Relaxed point defects in CoOs3Si4 (R3)

Each is one defect in a periodic cell, named by the atoms that it adds and removes. Nearby atoms may have rearranged, and its site needn't be the most stable one. Unless it was free, the lattice is the bulk crystal's, which may come from another functional.

Sb in place of one Co atom (Co7Os24SbSi32, net moment 10.2 μB), relaxed in r2SCAN:
64
Lattice="6.5782 3.7979 5.4786 -6.5782 3.7979 5.4786 0 -7.5959 5.4786" pbc="T T T"
Sb 0 0 1.334
Si -0.685 -1.75 3.371
Si 1.858 0.282 3.371
Si -1.173 1.468 3.371
Co 0.036 -3.841 3.834
Co -3.344 1.89 3.834
Co 3.308 1.951 3.834
Os 0.938 -1.437 5.128
Os -1.713 -0.093 5.128
Os 0.776 1.531 5.128
Si -0.564 -5.161 5.801
Si 4.751 2.092 5.801
Si -4.188 3.069 5.801
Si 1.731 -3.547 5.921
Si -3.938 0.274 5.921
Si 2.206 3.273 5.921
Si -1.112 -2.432 5.962
Si 2.662 0.253 5.962
Si -1.55 2.179 5.962
Co -3.307 -1.895 6.584
Co 3.295 -1.916 6.584
Co 0.012 3.812 6.584
Si 0 0 6.946
Os 0.881 -5.283 7.847
Os -1.692 -3.886 7.822
Os 0.778 -2.33 7.832
Os -2.406 0.491 7.832
Os 4.211 0.477 7.822
Os 1.629 1.838 7.832
Os -5.015 1.878 7.847
Os -2.519 3.408 7.822
Os 4.134 3.404 7.847
Si -3.891 -3.503 8.63
Si -1.594 -1.61 8.641
Si 4.979 -1.619 8.63
Si 2.191 -0.576 8.641
Si -0.597 2.185 8.641
Si -1.088 5.122 8.63
Si 2.697 -3.478 8.653
Si -4.361 -0.597 8.653
Si 1.663 4.075 8.653
Co 0 0 9.302
Si 0.021 -3.784 9.674
Si -3.287 1.874 9.674
Si 3.267 1.91 9.674
Os -2.33 -3.321 10.551
Os 4.253 -3.284 10.566
Os -4.971 -2.041 10.566
Os 1.621 -1.971 10.571
Os -2.518 -0.418 10.571
Os 4.041 -0.358 10.551
Os 0.897 2.389 10.571
Os -1.711 3.679 10.551
Os 0.718 5.325 10.566
Si -0.584 -1.595 11.367
Si 1.673 0.292 11.367
Si -1.089 1.303 11.367
Si -3.285 -1.909 12.393
Si 3.296 -1.89 12.393
Si -0.011 3.8 12.393
Os 0.902 -1.431 13.292
Os -1.691 -0.066 13.292
Os 0.789 1.497 13.292
Si 0 0 15.056

Sb in place of one Os atom (Co8Os23SbSi32, net moment 11.1 μB), relaxed in r2SCAN:
64
Lattice="6.5782 3.7979 5.4786 -6.5782 3.7979 5.4786 0 -7.5959 5.4786" pbc="T T T"
Co 0.008 -0.029 1.131
Si -0.597 -1.685 3.176
Si 1.705 0.295 3.176
Si -0.93 1.005 3.195
Co -3.247 1.858 3.729
Co 3.267 1.923 3.827
Co 0.021 -3.83 3.895
Os 0.925 -1.397 5.078
Os -1.718 -0.053 5.134
Os 0.765 1.5 5.108
Si -0.519 -5.522 5.734
Si 1.687 -3.486 5.901
Si -1.1 -2.297 5.93
Si -3.925 0.347 5.942
Si 2.69 0.29 5.947
Si -1.59 2.223 5.859
Si 4.97 2.191 5.891
Si 2.234 3.17 5.905
Si -4.335 3.255 5.96
Co 3.288 -1.905 6.579
Co -3.294 -1.768 6.558
Co 0.02 3.807 6.641
Si -0.003 0.036 6.948
Os -2.53 3.436 7.748
Os 0.8 -5.204 7.84
Os 0.677 -2.269 7.812
Os -2.384 0.535 7.831
Os -4.969 1.826 7.841
Os 4.047 3.337 7.835
Sb -1.648 -4.117 7.867
Os 4.183 0.448 7.938
Os 1.597 1.816 7.853
Si 2.68 -3.483 8.575
Si -1.572 -1.528 8.608
Si 2.157 -0.574 8.604
Si -1.104 5.13 8.635
Si 4.974 -1.623 8.708
Si -4.347 -0.57 8.658
Si -0.615 2.23 8.66
Si 1.663 4.057 8.692
Si -4.189 -3.601 8.898
Co 0 0.054 9.339
Si -3.273 1.937 9.667
Si 3.247 1.884 9.699
Si 0.179 -3.756 9.811
Os -2.29 -3.309 10.326
Os 4.207 -3.293 10.539
Os 1.632 -1.926 10.528
Os -4.895 -2.004 10.62
Os -2.502 -0.408 10.566
Os 0.884 2.409 10.603
Os -1.691 3.747 10.578
Os 0.779 5.344 10.568
Os 4.115 -0.387 10.849
Si -0.573 -1.56 11.344
Si 1.717 0.332 11.419
Si -1.102 1.335 11.38
Si 3.115 -2.112 12.375
Si -3.25 -1.894 12.416
Si -0.004 3.833 12.424
Os 0.904 -1.433 13.295
Os -1.674 -0.064 13.293
Os 0.789 1.523 13.319
Si -0.056 -0.027 15.145

Sb in place of one Si atom (Co8Os24SbSi31, net moment 9.2 μB), relaxed in r2SCAN:
64
Lattice="6.5782 3.7979 5.4786 -6.5782 3.7979 5.4786 0 -7.5959 5.4786" pbc="T T T"
Co 0.004 0.002 1.06
Si -0.61 -1.616 3.157
Si 1.713 0.28 3.157
Si -1.091 1.343 3.157
Co -0.01 -3.811 3.805
Co -3.291 1.921 3.804
Co 3.312 1.897 3.804
Os 0.922 -1.473 5.05
Os -1.732 -0.056 5.049
Os 0.823 1.535 5.049
Si -0.611 -5.407 5.912
Si 1.712 -3.52 5.935
Si -1.092 -2.521 5.858
Si -3.9 0.284 5.935
Si 2.736 0.315 5.858
Si -1.632 2.212 5.858
Si 4.996 2.174 5.912
Si -4.373 3.24 5.912
Si 2.2 3.243 5.935
Co -3.284 -1.916 6.568
Co 3.309 -1.886 6.569
Co -0.013 3.809 6.57
Sb 0.004 0.002 7.006
Os 0.906 -5.241 7.806
Os -1.671 -3.853 7.822
Os 4.181 0.48 7.822
Os -4.988 1.843 7.806
Os -2.498 3.38 7.822
Os 4.093 3.405 7.806
Os 0.816 -2.362 7.89
Os -2.449 0.481 7.889
Os 1.645 1.886 7.89
Si -3.879 -3.5 8.639
Si 4.978 -1.609 8.638
Si -1.088 5.116 8.639
Si 2.717 -3.523 8.667
Si -1.652 -1.63 8.719
Si -4.406 -0.584 8.667
Si 2.246 -0.615 8.719
Si -0.582 2.253 8.72
Si 1.7 4.114 8.667
Co 0.004 0.002 9.504
Si 0.001 -3.81 9.677
Si -3.296 1.91 9.677
Si 3.307 1.906 9.677
Os -2.394 -3.302 10.562
Os 4.202 -3.339 10.582
Os -4.988 -1.963 10.583
Os 1.625 -1.977 10.634
Os -2.521 -0.412 10.634
Os 4.064 -0.424 10.563
Os 0.907 2.396 10.635
Os -1.658 3.731 10.562
Os 0.799 5.308 10.582
Si -0.59 -1.597 11.411
Si 1.685 0.288 11.411
Si -1.085 1.316 11.411
Si -3.3 -1.909 12.411
Si 3.311 -1.904 12.411
Si 0.001 3.819 12.411
Os 0.896 -1.418 13.339
Os -1.672 -0.06 13.339
Os 0.788 1.484 13.339
Si 0.004 0.002 15.141
